Relaxed point defects in RhSe2Cl7 (P21/c)

Each is one defect in a periodic cell, named by the atoms that it adds and removes. Nearby atoms may have rearranged, and its site needn't be the most stable one. Unless it was free, the lattice is the bulk crystal's, which may come from another functional.

As in place of one Se atom (AsCl56Rh8Se15, charge -1), loosely relaxed in r2SCAN+rVV10:
80
Lattice="-9.5556 0 -7.952 0 -12.8937 0 -5.1947 0 12.6466" pbc="T T T"
Cl -9.246 -9.146 -7.285
Rh -8.922 -11.433 -7.033
Cl -8.659 -0.922 -7.012
As -7.107 -10.716 -5.631
Cl -10.436 -3.528 -5.015
Cl -10.141 -0.112 -3.988
Se -10.816 -5.352 -3.917
Cl -7.943 -10.327 -3.621
Cl -7.247 -5.059 -3.423
Cl -4.28 -10.171 -3.104
Rh -4.153 -7.853 -3.034
Cl -3.89 -5.477 -3.032
Cl -3.485 -0.395 -2.869
Cl -9.696 -7.859 -2.14
Cl -8.972 -2.702 -1.889
Se -6.116 -7.602 -1.707
Cl -6.843 -12.756 -1.628
Se -2.398 -8.503 -1.592
Cl -1.44 -6.625 -1.08
Cl -5.71 -2.905 -1.093
Cl -11.762 -10.112 -0.815
Rh -11.579 -7.798 -0.695
Cl -11.305 -5.425 -0.666
Cl -6.446 -9.385 -0.53
Cl -10.744 -0.252 -0.528
Cl -5.48 -6.287 -0.1
Se -9.752 -2.086 0.04
Se -6.069 -1.07 -0.009
Cl -3.228 -9.04 0.332
Cl -2.504 -1.528 0.494
Se -9.809 -8.502 0.693
Cl -8.818 -6.664 1.273
Cl -13.042 -2.863 1.308
Cl -8.277 -11.908 1.407
Rh -7.97 -1.382 1.413
Cl -7.735 -3.688 1.551
Cl -4.917 -11.431 1.801
Cl -4.145 -3.78 2.052
Se -1.206 -11.732 2.299
Cl -12.77 -6.285 2.319
Cl -1.967 -6.578 2.399
Se -13.39 -1.01 2.431
Cl -10.603 -9.121 2.616
Cl -9.823 -1.485 2.907
Cl -7.015 -9.217 3.142
Rh -6.788 -11.524 3.275
Cl -6.475 -0.999 3.276
Cl -1.674 -9.932 3.434
Cl -5.95 -6.21 3.409
Cl -12.404 -11.432 3.958
Se -4.958 -4.37 3.977
Cl -11.525 -3.851 4.412
Se -5.001 -10.811 4.641
Se -8.7 -11.852 4.681
Cl -9.334 -6.628 4.746
Cl -3.999 -12.637 5.216
Cl -8.29 -3.562 5.274
Cl -3.499 -7.428 5.379
Rh -3.204 -5.059 5.392
Cl -3.007 -2.748 5.505
Cl -9.063 -10.016 5.755
Cl -13.287 -6.318 5.787
Se -12.337 -4.445 6.333
Cl -7.904 -0.149 6.305
Se -8.643 -5.386 6.386
Cl -5.789 -10.203 6.573
Cl -5.106 -4.967 6.819
Cl -11.331 -12.639 7.484
Cl -10.83 -7.501 7.73
Rh -10.572 -5.118 7.746
Cl -10.427 -2.81 7.853
Cl -7.479 -7.919 8.14
Cl -6.757 -2.685 8.406
Se -3.948 -7.509 8.64
Cl -4.555 -12.706 8.723
Cl -4.307 -9.331 9.732
Se -7.541 -2.133 10.373
Cl -6.226 -11.919 11.632
Rh -5.772 -1.347 11.728
Cl -5.472 -3.66 11.914

As in place of one Se atom (AsCl56Rh8Se15, charge +1), loosely relaxed in r2SCAN+rVV10:
80
Lattice="-9.5556 0 -7.952 0 -12.8937 0 -5.1947 0 12.6466" pbc="T T T"
Cl -9.209 -9.229 -7.153
Rh -8.916 -11.53 -7.026
Cl -8.542 -0.998 -7.03
Se -7.154 -10.791 -5.649
Cl -10.055 -4.129 -4.741
Cl -10.09 -0.251 -4.038
Cl -7.933 -10.254 -3.678
Cl -7.061 -5.061 -3.318
Cl -4.281 -10.165 -3.18
Rh -4.07 -7.859 -3.057
Cl -3.754 -5.488 -3.069
Cl -10.008 -7.07 -2.776
Cl -3.438 -0.287 -2.696
Se -6.052 -7.58 -1.75
Cl -8.991 -2.717 -1.813
Cl -6.855 -12.756 -1.612
Se -2.342 -8.554 -1.613
Cl -11.526 -9.918 -1.061
Cl -1.394 -6.699 -1.011
Cl -5.688 -2.879 -1.042
Rh -11.664 -7.626 -0.76
Cl -6.441 -9.389 -0.609
Cl -11.636 -5.274 -0.558
Cl -10.777 -0.266 -0.472
Cl -5.435 -6.309 -0.113
Se -6.043 -1.03 0.016
Se -9.733 -2.066 0.119
Cl -3.222 -9.167 0.268
Se -9.775 -8.262 0.539
Cl -2.367 -1.523 0.709
Cl -8.951 -6.383 1.203
Cl -13.061 -2.93 1.341
Cl -8.265 -11.885 1.429
Rh -7.93 -1.349 1.453
Cl -7.635 -3.648 1.608
Cl -4.894 -11.407 1.783
Cl -4.058 -3.82 2.111
Se -1.273 -11.901 2.303
Cl -10.477 -9.103 2.389
Cl -2.164 -6.833 2.374
Se -13.457 -1.089 2.399
Cl -12.714 -6.461 2.459
Cl -9.8 -1.479 2.934
Cl -6.989 -9.183 3.114
Rh -6.747 -11.493 3.274
Cl -6.043 -6.218 3.318
Cl -6.429 -0.961 3.306
Cl -1.648 -10.083 3.422
Se -5.16 -4.341 3.901
As -1.77 -5.596 4.04
Cl -12.235 -11.347 4.14
Cl -11.537 -3.833 4.44
Se -4.968 -10.763 4.629
Se -8.649 -11.814 4.688
Cl -9.419 -6.607 4.666
Cl -3.916 -12.562 5.203
Cl -8.292 -3.564 5.241
Cl -3.127 -2.744 5.42
Rh -3.536 -5.016 5.481
Cl -3.884 -7.379 5.562
Cl -9.059 -9.962 5.722
Cl -13.245 -6.311 5.83
Se -8.631 -5.414 6.301
Cl -7.88 -0.091 6.339
Se -12.281 -4.445 6.377
Cl -5.758 -10.195 6.569
Cl -5.337 -4.78 6.908
Cl -11.293 -12.595 7.535
Cl -10.724 -7.498 7.703
Rh -10.486 -5.122 7.747
Cl -10.36 -2.802 7.845
Cl -7.346 -7.948 8.181
Cl -6.835 -2.638 8.504
Cl -4.663 -12.806 8.696
Se -3.901 -7.555 8.715
Cl -4.164 -9.468 9.635
Se -7.59 -2.11 10.457
Cl -6.068 -11.938 11.735
Rh -5.773 -1.414 11.79
Cl -5.536 -3.72 11.954

As in place of one Se atom (AsCl56Rh8Se15, atomic moments summing to 0.8 μB), loosely relaxed in r2SCAN+rVV10:
80
Lattice="-9.5556 0 -7.952 0 -12.8937 0 -5.1947 0 12.6466" pbc="T T T"
Cl -9.177 -9.212 -7.176
Rh -8.96 -11.52 -7.045
Cl -8.653 -0.997 -7.024
Se -7.216 -10.815 -5.627
Cl -6.213 -12.646 -5.059
Cl -10.334 -3.627 -5.071
Cl -10.178 -0.16 -4.041
As -10.904 -5.366 -3.917
Cl -8.025 -10.228 -3.7
Cl -7.275 -4.994 -3.46
Cl -4.428 -10.133 -3.227
Rh -4.198 -7.829 -3.079
Cl -3.905 -5.457 -3.034
Cl -9.749 -7.631 -2.295
Cl -8.908 -2.672 -1.912
Se -2.429 -8.553 -1.695
Se -6.1 -7.512 -1.676
Cl -6.748 -12.756 -1.596
Cl -1.421 -6.732 -1.107
Cl -5.652 -2.912 -1.05
Cl -11.638 -10.074 -0.951
Rh -11.533 -7.767 -0.705
Cl -6.526 -9.349 -0.611
Cl -10.714 -0.233 -0.562
Cl -11.379 -5.393 -0.541
Cl -5.341 -6.344 -0.018
Se -9.72 -2.07 0.004
Se -6.033 -1.084 0.041
Cl -3.231 -9.184 0.216
Cl -2.454 -1.461 0.541
Se -9.751 -8.479 0.672
Cl -8.795 -6.64 1.286
Cl -13.041 -2.935 1.297
Cl -8.262 -11.894 1.388
Rh -7.963 -1.371 1.413
Cl -7.74 -3.678 1.55
Cl -4.913 -11.429 1.797
Cl -4.111 -3.752 2.107
Se -1.335 -11.829 2.276
Cl -1.942 -6.667 2.429
Cl -12.741 -6.435 2.409
Se -13.417 -1.102 2.38
Cl -10.562 -9.16 2.558
Cl -9.839 -1.457 2.876
Cl -6.989 -9.2 3.138
Rh -6.787 -11.511 3.266
Cl -6.487 -0.987 3.289
Cl -1.714 -9.999 3.362
Cl -5.933 -6.169 3.447
Se -4.949 -4.332 4.03
Cl -12.268 -11.429 4.145
Cl -11.537 -3.789 4.394
Se -8.716 -11.815 4.636
Se -5.015 -10.82 4.658
Cl -9.336 -6.602 4.745
Cl -4.016 -12.658 5.216
Cl -8.313 -3.529 5.247
Cl -3.555 -7.39 5.46
Rh -3.231 -5.024 5.491
Cl -2.913 -2.732 5.601
Cl -9.085 -9.987 5.731
Cl -13.322 -6.222 5.762
Se -12.336 -4.381 6.323
Cl -7.999 -0.142 6.275
Se -8.647 -5.345 6.369
Cl -5.807 -10.238 6.593
Cl -5.211 -4.91 6.839
Cl -10.883 -7.435 7.71
Rh -10.58 -5.066 7.736
Cl -10.375 -2.758 7.876
Cl -7.527 -7.902 8.092
Cl -6.769 -2.67 8.398
Cl -4.578 -12.785 8.683
Se -3.888 -7.573 8.661
Cl -4.271 -9.446 9.656
Cl -8.559 -0.234 9.764
Se -7.563 -2.073 10.326
Cl -6.069 -11.909 11.676
Rh -5.784 -1.387 11.712
Cl -5.593 -3.698 11.835

P in place of one Se atom (Cl56PRh8Se15, charge -1), loosely relaxed in r2SCAN+rVV10:
80
Lattice="-9.5556 0 -7.952 0 -12.8937 0 -5.1947 0 12.6466" pbc="T T T"
Cl -9.232 -9.159 -7.296
Rh -8.863 -11.438 -7.001
Cl -8.64 -0.938 -7.001
P -7.154 -10.816 -5.597
Cl -6.242 -12.612 -5.12
Cl -10.442 -3.542 -5.026
Cl -10.155 -0.124 -3.995
Se -10.816 -5.367 -3.927
Cl -7.947 -10.345 -3.743
Cl -7.245 -5.027 -3.42
Cl -4.306 -10.152 -3.123
Rh -4.156 -7.837 -3.04
Cl -3.886 -5.46 -3.032
Cl -3.463 -0.35 -2.859
Cl -9.683 -7.887 -2.151
Cl -8.96 -2.696 -1.889
Se -6.105 -7.566 -1.7
Cl -6.83 -12.758 -1.616
Se -2.401 -8.514 -1.606
Cl -1.429 -6.649 -1.079
Cl -5.694 -2.9 -1.075
Cl -11.763 -10.124 -0.819
Rh -11.565 -7.813 -0.699
Cl -11.282 -5.441 -0.676
Cl -6.476 -9.375 -0.575
Cl -10.744 -0.256 -0.529
Cl -5.432 -6.303 -0.066
Se -9.749 -2.089 0.04
Se -6.061 -1.067 0.01
Cl -3.237 -9.065 0.312
Cl -2.495 -1.514 0.504
Se -9.798 -8.517 0.691
Cl -8.802 -6.679 1.264
Cl -13.049 -2.867 1.306
Cl -8.278 -11.906 1.407
Rh -7.97 -1.38 1.418
Cl -7.74 -3.687 1.553
Cl -4.917 -11.434 1.808
Cl -4.154 -3.778 2.064
Se -1.19 -11.739 2.286
Cl -12.757 -6.29 2.314
Cl -1.982 -6.588 2.391
Se -13.381 -1.009 2.434
Cl -10.598 -9.126 2.614
Cl -9.835 -1.485 2.896
Cl -7.011 -9.212 3.138
Rh -6.793 -11.52 3.278
Cl -6.486 -0.996 3.289
Cl -1.678 -9.949 3.426
Cl -5.958 -6.205 3.43
Cl -12.384 -11.462 3.949
Se -4.957 -4.367 3.994
Cl -11.537 -3.839 4.413
Se -8.719 -11.83 4.668
Se -5.01 -10.814 4.651
Cl -9.352 -6.611 4.74
Cl -4.013 -12.643 5.225
Cl -8.288 -3.551 5.273
Cl -3.491 -7.438 5.379
Rh -3.195 -5.068 5.393
Cl -2.992 -2.757 5.509
Cl -9.087 -10.005 5.75
Cl -13.295 -6.309 5.795
Se -12.345 -4.435 6.336
Cl -7.961 -0.141 6.301
Se -8.649 -5.377 6.38
Cl -5.805 -10.209 6.581
Cl -5.087 -4.974 6.833
Cl -10.841 -7.478 7.734
Rh -10.573 -5.098 7.746
Cl -10.416 -2.787 7.854
Cl -7.487 -7.909 8.13
Cl -6.759 -2.66 8.406
Se -3.936 -7.517 8.637
Cl -4.544 -12.7 8.729
Cl -4.296 -9.333 9.738
Se -7.529 -2.102 10.376
Cl -6.191 -11.907 11.655
Rh -5.759 -1.337 11.741
Cl -5.494 -3.659 11.9

P in place of one Se atom (Cl56PRh8Se15, charge +1), loosely relaxed in r2SCAN+rVV10:
80
Lattice="-9.5556 0 -7.952 0 -12.8937 0 -5.1947 0 12.6466" pbc="T T T"
Cl -9.229 -9.214 -7.138
Rh -8.914 -11.516 -7.025
Cl -8.519 -0.977 -7.048
Se -7.163 -10.774 -5.636
Cl -10.153 -4.323 -4.67
Cl -10.092 -0.274 -4.065
Cl -7.943 -10.247 -3.659
Cl -7.075 -5.028 -3.332
Cl -4.265 -10.137 -3.161
Cl -3.763 -5.458 -3.055
Rh -4.065 -7.831 -3.038
Cl -10.059 -7.013 -2.877
Cl -3.41 -0.264 -2.719
Cl -8.944 -2.695 -1.849
Se -6.052 -7.56 -1.741
Cl -6.81 -12.733 -1.603
Se -2.351 -8.508 -1.571
Cl -5.666 -2.866 -1.058
Cl -11.559 -9.945 -1.026
Cl -1.454 -6.643 -0.924
Rh -11.698 -7.659 -0.722
Cl -6.45 -9.37 -0.606
Cl -11.614 -5.308 -0.566
Cl -10.763 -0.262 -0.513
Cl -5.445 -6.291 -0.1
Se -6.027 -1.03 0.023
Se -9.718 -2.064 0.077
Cl -3.244 -9.164 0.289
Se -9.794 -8.299 0.564
Cl -2.341 -1.489 0.698
Cl -8.941 -6.431 1.219
Cl -13.051 -2.925 1.316
Cl -8.26 -11.882 1.424
Rh -7.933 -1.349 1.436
Cl -7.656 -3.652 1.57
Cl -4.895 -11.416 1.788
Cl -4.063 -3.87 2.016
Se -1.276 -11.906 2.293
Cl -10.503 -9.134 2.413
Se -13.441 -1.084 2.379
Cl -2.276 -6.832 2.519
Cl -12.72 -6.455 2.491
Cl -9.812 -1.479 2.904
Cl -6.977 -9.193 3.127
Rh -6.751 -11.505 3.279
Cl -6.044 -6.207 3.335
Cl -6.443 -0.974 3.298
Cl -1.655 -10.102 3.441
Se -5.078 -4.352 3.872
P -1.785 -5.69 4.063
Cl -12.223 -11.314 4.156
Cl -11.561 -3.832 4.444
Se -4.97 -10.799 4.645
Se -8.657 -11.82 4.686
Cl -9.415 -6.615 4.688
Cl -3.939 -12.616 5.205
Cl -8.31 -3.561 5.214
Cl -2.983 -2.8 5.292
Rh -3.432 -5.071 5.412
Cl -3.903 -7.407 5.593
Cl -9.046 -9.973 5.74
Cl -13.259 -6.302 5.86
Se -8.623 -5.394 6.302
Cl -7.895 -0.115 6.327
Se -12.291 -4.431 6.392
Cl -5.759 -10.234 6.587
Cl -5.304 -4.695 6.791
Cl -11.293 -12.571 7.548
Cl -10.719 -7.477 7.721
Rh -10.482 -5.101 7.748
Cl -10.355 -2.78 7.835
Cl -7.341 -7.914 8.199
Cl -6.823 -2.645 8.499
Cl -4.648 -12.795 8.682
Se -3.92 -7.539 8.746
Cl -4.213 -9.444 9.672
Se -7.575 -2.091 10.445
Cl -6.042 -11.916 11.716
Rh -5.754 -1.393 11.776
Cl -5.529 -3.7 11.95

P in place of one Se atom (Cl56PRh8Se15, atomic moments summing to 0.7 μB), loosely relaxed in r2SCAN+rVV10:
80
Lattice="-9.5556 0 -7.952 0 -12.8937 0 -5.1947 0 12.6466" pbc="T T T"
Cl -9.169 -9.222 -7.244
Rh -8.883 -11.505 -7.047
Cl -8.602 -0.987 -7.032
P -7.38 -11.073 -5.5
Cl -10.437 -3.566 -5.071
Cl -6.362 -12.675 -4.873
Cl -10.276 -0.163 -4.097
Se -10.798 -5.38 -3.951
Cl -7.962 -10.149 -3.837
Cl -7.233 -4.975 -3.44
Cl -4.394 -10.129 -3.141
Rh -4.173 -7.819 -3.015
Cl -3.882 -5.446 -3.024
Cl -9.694 -7.917 -2.218
Cl -8.862 -2.578 -1.945
Se -2.405 -8.523 -1.615
Se -6.101 -7.486 -1.649
Cl -6.591 -12.68 -1.447
Cl -1.427 -6.68 -1.047
Cl -5.645 -2.887 -1.04
Cl -11.813 -10.118 -0.873
Rh -11.556 -7.815 -0.727
Cl -11.237 -5.449 -0.714
Cl -6.512 -9.32 -0.571
Cl -10.686 -0.2 -0.572
Cl -5.36 -6.293 -0.003
Se -9.707 -2.05 -0.019
Se -5.981 -1.108 0.15
Cl -3.238 -9.115 0.299
Cl -2.406 -1.49 0.536
Se -9.79 -8.529 0.666
Cl -8.784 -6.698 1.232
Cl -13.02 -2.896 1.239
Cl -8.282 -11.905 1.428
Rh -7.972 -1.381 1.432
Cl -7.765 -3.692 1.552
Cl -4.933 -11.452 1.873
Cl -4.158 -3.774 2.064
Se -1.33 -11.777 2.22
Cl -12.748 -6.274 2.276
Cl -1.996 -6.605 2.383
Se -13.357 -1.077 2.374
Cl -10.595 -9.109 2.591
Cl -9.87 -1.491 2.862
Cl -7.018 -9.214 3.186
Rh -6.828 -11.525 3.315
Cl -1.677 -9.984 3.375
Cl -6.553 -1.005 3.356
Cl -5.967 -6.176 3.453
Cl -12.313 -11.461 4.021
Se -4.955 -4.343 4.005
Cl -11.51 -3.841 4.401
Se -8.795 -11.806 4.64
Se -5.076 -10.845 4.736
Cl -9.341 -6.617 4.745
Cl -4.097 -12.69 5.298
Cl -8.255 -3.565 5.264
Cl -3.498 -7.426 5.368
Rh -3.17 -5.059 5.371
Cl -2.92 -2.753 5.491
Cl -9.23 -9.995 5.747
Cl -13.294 -6.272 5.775
Se -12.326 -4.416 6.327
Cl -8.163 -0.139 6.304
Se -8.622 -5.385 6.374
Cl -5.916 -10.254 6.642
Cl -5.041 -4.94 6.841
Rh -10.557 -5.087 7.737
Cl -10.847 -7.457 7.751
Cl -10.346 -2.778 7.858
Cl -7.507 -7.915 8.154
Cl -6.728 -2.64 8.371
Se -3.927 -7.499 8.601
Cl -4.525 -12.721 8.717
Cl -4.3 -9.312 9.708
Cl -8.517 -0.241 9.762
Se -7.507 -2.075 10.314
Cl -6.07 -11.91 11.685
Rh -5.736 -1.375 11.703
Cl -5.507 -3.69 11.821

Ag in place of one Rh atom (AgCl56Rh7Se16, charge -2), loosely relaxed in r2SCAN+rVV10:
80
Lattice="-9.5556 0 -7.952 0 -12.8937 0 -5.1947 0 12.6466" pbc="T T T"
Cl -9.007 -8.833 -7.183
Ag -9.412 -11.388 -6.982
Cl -10.424 -3.602 -5.041
Cl -10.099 -0.298 -4.041
Se -10.762 -5.397 -3.862
Cl -7.71 -9.95 -3.779
Cl -7.304 -5.052 -3.438
Cl -4.117 -10.127 -3.156
Rh -4.16 -7.807 -3.058
Cl -3.986 -5.428 -2.929
Cl -9.775 -7.809 -2.189
Se -6.233 -7.752 -1.886
Cl -8.936 -2.776 -1.86
Cl -6.852 -12.81 -1.677
Se -2.415 -8.459 -1.591
Cl -1.513 -6.57 -1.027
Cl -5.671 -2.923 -1.011
Cl -11.68 -10.141 -0.785
Cl -6.417 -9.496 -0.621
Rh -11.566 -7.828 -0.649
Cl -11.373 -5.441 -0.596
Cl -10.744 -0.285 -0.579
Cl -5.875 -6.342 -0.236
Se -9.758 -2.105 0.036
Se -6.092 -1.054 -0.002
Cl -3.211 -9.036 0.348
Cl -2.37 -1.331 0.603
Se -9.791 -8.455 0.777
Cl -8.339 -11.91 1.394
Cl -12.952 -3.004 1.393
Rh -7.997 -1.374 1.419
Cl -9.053 -6.57 1.55
Cl -7.739 -3.678 1.591
Cl -5.021 -11.399 1.713
Cl -4.072 -3.798 2.023
Se -13.484 -1.092 2.292
Se -1.792 -12.049 2.546
Cl -1.871 -6.701 2.506
Cl -12.756 -6.489 2.476
Cl -10.64 -9.373 2.558
Cl -9.858 -1.458 2.892
Cl -7.095 -9.187 3.097
Rh -6.857 -11.496 3.26
Cl -5.823 -6.276 3.299
Cl -6.52 -0.969 3.282
Cl -1.836 -10.125 3.595
Se -4.908 -4.418 3.93
Cl -11.805 -11.29 4.279
Cl -11.472 -3.929 4.368
Se -5.049 -10.76 4.588
Se -8.671 -11.816 4.797
Cl -9.041 -6.539 4.898
Cl -4.059 -12.594 5.178
Cl -8.308 -3.388 5.335
Cl -13.673 -1.14 5.345
Cl -3.53 -7.446 5.442
Rh -3.192 -5.085 5.401
Cl -2.976 -2.77 5.493
Cl -8.944 -9.96 5.838
Cl -13.285 -6.275 5.85
Se -12.33 -4.352 6.309
Cl -7.677 -0.068 6.384
Cl -5.718 -10.097 6.546
Se -8.597 -5.179 6.529
Se -12.312 -10.599 6.719
Cl -5.137 -4.958 6.769
Cl -11.116 -12.351 7.419
Cl -10.764 -7.396 7.675
Rh -10.591 -5.014 7.786
Cl -10.465 -2.707 7.979
Cl -7.414 -7.733 8.199
Cl -4.659 -0.162 8.41
Cl -6.821 -2.869 8.458
Se -3.915 -7.604 8.716
Cl -4.373 -9.478 9.691
Cl -8.682 -0.367 9.682
Se -7.619 -2.132 10.346
Cl -6.022 -11.949 11.278
Rh -5.793 -1.388 11.634
Cl -5.659 -3.712 11.876

Ag in place of one Rh atom (AgCl56Rh7Se16), loosely relaxed in r2SCAN+rVV10:
80
Lattice="-9.5556 0 -7.952 0 -12.8937 0 -5.1947 0 12.6466" pbc="T T T"
Cl -8.683 -1.368 -7.183
Ag -9.166 -11.515 -7.139
Cl -8.125 -6.027 -6.761
Cl -8.855 -8.852 -6.65
Se -7.301 -10.615 -5.73
Cl -6.412 -12.584 -5.162
Cl -10.432 -3.616 -5.058
Cl -10.132 -0.312 -4.099
Se -10.813 -5.414 -3.919
Cl -8.058 -10.235 -3.717
Cl -7.171 -4.877 -3.403
Cl -4.468 -10.091 -3.24
Rh -4.189 -7.792 -3.056
Cl -3.833 -5.434 -3.008
Cl -9.748 -7.919 -2.172
Cl -8.901 -2.69 -1.889
Cl -6.773 -12.769 -1.655
Se -2.415 -8.597 -1.721
Se -6.105 -7.474 -1.672
Cl -5.614 -2.882 -1.011
Cl -11.797 -10.135 -0.801
Rh -11.579 -7.828 -0.658
Cl -6.493 -9.321 -0.61
Cl -11.28 -5.459 -0.641
Cl -10.682 -0.193 -0.608
Cl -5.338 -6.309 -0.015
Se -9.73 -2.035 0.006
Se -6.038 -1.032 0.022
Cl -3.166 -9.178 0.238
Cl -2.475 -1.381 0.649
Se -9.775 -8.538 0.688
Cl -8.783 -6.701 1.256
Cl -8.223 -11.848 1.354
Cl -13.047 -2.995 1.361
Rh -7.962 -1.333 1.397
Cl -7.778 -3.643 1.54
Cl -4.887 -11.375 1.803
Cl -4.15 -3.793 2.091
Se -1.631 -12.029 2.407
Cl -2.024 -6.651 2.431
Cl -12.693 -6.365 2.409
Se -13.521 -1.169 2.411
Cl -10.555 -9.147 2.622
Cl -9.841 -1.377 2.859
Cl -6.963 -9.171 3.144
Rh -6.773 -11.483 3.255
Cl -6.477 -0.957 3.268
Cl -1.743 -10.147 3.471
Cl -5.963 -6.18 3.472
Se -4.947 -4.353 4.028
Cl -12.221 -11.325 4.323
Cl -11.47 -3.766 4.401
Se -8.741 -11.739 4.584
Se -5.036 -10.813 4.7
Cl -9.326 -6.571 4.77
Cl -4.021 -12.66 5.218
Cl -8.229 -3.519 5.23
Cl -3.527 -7.441 5.442
Rh -3.185 -5.074 5.418
Cl -2.93 -2.767 5.541
Cl -9.054 -9.943 5.749
Cl -8.132 -0.153 6.188
Se -8.594 -5.316 6.379
Se -12.261 -4.208 6.369
Cl -5.838 -10.29 6.641
Cl -5.059 -4.955 6.885
Cl -10.867 -7.363 7.74
Rh -10.512 -4.995 7.753
Cl -10.262 -2.693 7.897
Cl -7.518 -7.905 8.107
Cl -6.765 -2.656 8.338
Cl -4.556 -12.857 8.656
Se -3.92 -7.524 8.709
Cl -8.618 -0.178 9.596
Cl -4.303 -9.382 9.758
Se -7.689 -2.042 10.192
Cl -6.508 -6.835 11.517
Cl -6.19 -11.97 11.556
Cl -5.915 -3.762 11.698
Rh -5.928 -1.442 11.663

Ag in place of one Rh atom (AgCl56Rh7Se16, charge -1, atomic moments summing to 0.8 μB), loosely relaxed in r2SCAN+rVV10:
80
Lattice="-9.5556 0 -7.952 0 -12.8937 0 -5.1947 0 12.6466" pbc="T T T"
Ag -9.208 -11.439 -7.195
Cl -8.936 -8.869 -7.055
Se -7.187 -10.575 -5.864
Cl -10.419 -3.57 -5.022
Cl -10.001 -0.245 -4.03
Se -10.767 -5.369 -3.86
Cl -7.913 -9.994 -3.824
Cl -7.255 -5 -3.414
Cl -4.262 -10.123 -3.186
Rh -4.177 -7.805 -3.05
Cl -3.94 -5.433 -2.959
Cl -9.755 -7.816 -2.154
Se -6.194 -7.64 -1.801
Cl -8.951 -2.773 -1.832
Cl -6.858 -12.813 -1.657
Se -2.426 -8.512 -1.627
Cl -1.461 -6.664 -1.057
Cl -5.672 -2.918 -1.008
Cl -11.701 -10.133 -0.795
Cl -6.471 -9.444 -0.641
Rh -11.575 -7.821 -0.637
Cl -11.365 -5.439 -0.594
Cl -10.743 -0.284 -0.541
Cl -5.703 -6.329 -0.142
Se -6.078 -1.057 0.013
Se -9.75 -2.102 0.072
Cl -3.215 -9.083 0.312
Cl -2.407 -1.38 0.617
Se -9.782 -8.482 0.755
Cl -8.293 -11.903 1.396
Cl -13.014 -3.002 1.359
Rh -7.973 -1.371 1.439
Cl -8.991 -6.603 1.482
Cl -7.732 -3.674 1.606
Cl -4.956 -11.396 1.739
Cl -4.08 -3.833 2.027
Se -13.513 -1.124 2.319
Cl -12.773 -6.453 2.442
Se -1.652 -12.036 2.502
Cl -1.868 -6.664 2.494
Cl -10.636 -9.296 2.568
Cl -9.837 -1.44 2.911
Cl -7.052 -9.19 3.086
Rh -6.799 -11.494 3.255
Cl -6.473 -0.965 3.287
Cl -5.851 -6.275 3.35
Cl -1.751 -10.101 3.495
Se -4.915 -4.416 3.942
Cl -11.942 -11.34 4.315
Cl -11.478 -3.843 4.39
Se -5.003 -10.769 4.606
Se -8.66 -11.793 4.722
Cl -9.137 -6.547 4.861
Cl -3.993 -12.598 5.178
Cl -8.277 -3.432 5.318
Cl -3.505 -7.444 5.436
Rh -3.193 -5.078 5.406
Cl -13.771 -1.21 5.398
Cl -2.987 -2.762 5.511
Cl -8.967 -9.949 5.793
Cl -13.3 -6.163 5.846
Se -12.316 -4.292 6.335
Cl -7.818 -0.084 6.34
Se -8.59 -5.227 6.489
Cl -5.727 -10.153 6.559
Cl -5.125 -4.966 6.792
Cl -11.372 -12.417 7.485
Cl -10.803 -7.39 7.698
Rh -10.572 -5.012 7.77
Cl -10.408 -2.708 7.956
Cl -7.466 -7.812 8.163
Cl -6.819 -2.807 8.43
Cl -4.663 -0.079 8.498
Se -3.944 -7.578 8.694
Cl -4.37 -9.449 9.698
Cl -8.698 -0.336 9.682
Se -7.674 -2.136 10.308
Cl -6.169 -11.966 11.381
Rh -5.858 -1.417 11.635
Cl -5.715 -3.735 11.819

Ag in place of one Rh atom (AgCl56Rh7Se16, charge +1, atomic moments summing to 0.8 μB), loosely relaxed in r2SCAN+rVV10:
80
Lattice="-9.5556 0 -7.952 0 -12.8937 0 -5.1947 0 12.6466" pbc="T T T"
Cl -8.669 -1.06 -7.051
Ag -8.986 -11.463 -7.025
Cl -8.233 -6.037 -6.84
Cl -8.92 -9.059 -6.556
Se -7.047 -10.705 -5.527
Cl -6.224 -12.666 -5.112
Cl -10.487 -3.618 -5.063
Cl -10.542 -0.355 -4.159
Se -10.849 -5.434 -3.943
Cl -8.155 -10.552 -3.644
Cl -4.667 -10.092 -3.424
Cl -7.256 -4.917 -3.421
Rh -4.282 -7.828 -3.125
Cl -3.913 -5.484 -3.057
Cl -9.778 -7.971 -2.269
Cl -8.903 -2.643 -1.905
Se -2.437 -8.559 -1.804
Se -6.167 -7.506 -1.671
Cl -6.695 -12.81 -1.629
Cl -5.625 -2.957 -1.023
Cl -11.836 -10.151 -0.844
Rh -11.578 -7.848 -0.713
Cl -11.255 -5.482 -0.694
Cl -6.492 -9.372 -0.628
Cl -10.634 -0.149 -0.591
Cl -5.327 -6.361 -0.041
Se -9.716 -2.018 0.001
Se -6.004 -1.114 0.036
Cl -3.146 -9.16 0.17
Se -9.762 -8.575 0.614
Cl -2.47 -1.231 0.647
Cl -8.731 -6.758 1.169
Cl -8.128 -11.863 1.355
Cl -13.033 -2.932 1.381
Rh -7.935 -1.355 1.397
Cl -7.823 -3.67 1.529
Cl -4.818 -11.414 1.75
Cl -4.207 -3.806 2.081
Se -1.834 -11.932 2.35
Cl -2.08 -6.65 2.396
Cl -12.663 -6.335 2.359
Se -13.481 -1.096 2.406
Cl -10.505 -9.178 2.563
Cl -9.792 -1.355 2.89
Cl -6.828 -9.2 3.158
Rh -6.672 -11.517 3.262
Cl -6.414 -1 3.25
Cl -1.86 -10.117 3.527
Cl -6.041 -6.133 3.516
Se -4.982 -4.324 4.044
Cl -11.578 -3.686 4.43
Se -8.629 -11.766 4.571
Cl -11.879 -11.181 4.574
Cl -9.473 -6.551 4.692
Se -4.993 -10.864 4.778
Cl -8.296 -3.53 5.234
Cl -4.07 -12.743 5.321
Cl -3.569 -7.434 5.426
Rh -3.203 -5.072 5.403
Cl -2.914 -2.773 5.55
Cl -8.905 -9.959 5.727
Cl -8.035 -0.19 6.177
Se -8.695 -5.349 6.318
Se -12.369 -4.238 6.369
Cl -5.822 -10.312 6.689
Cl -5.056 -4.925 6.904
Cl -10.962 -7.371 7.686
Rh -10.606 -5.015 7.726
Cl -10.301 -2.72 7.909
Cl -7.588 -7.949 8.061
Cl -6.736 -2.658 8.414
Cl -4.544 -12.81 8.662
Se -3.892 -7.521 8.682
Cl -8.516 -0.099 9.607
Cl -4.28 -9.359 9.776
Se -7.601 -1.948 10.256
Cl -6.596 -6.753 11.42
Cl -6.038 -11.821 11.584
Rh -5.86 -1.303 11.722
Cl -5.795 -3.618 11.863
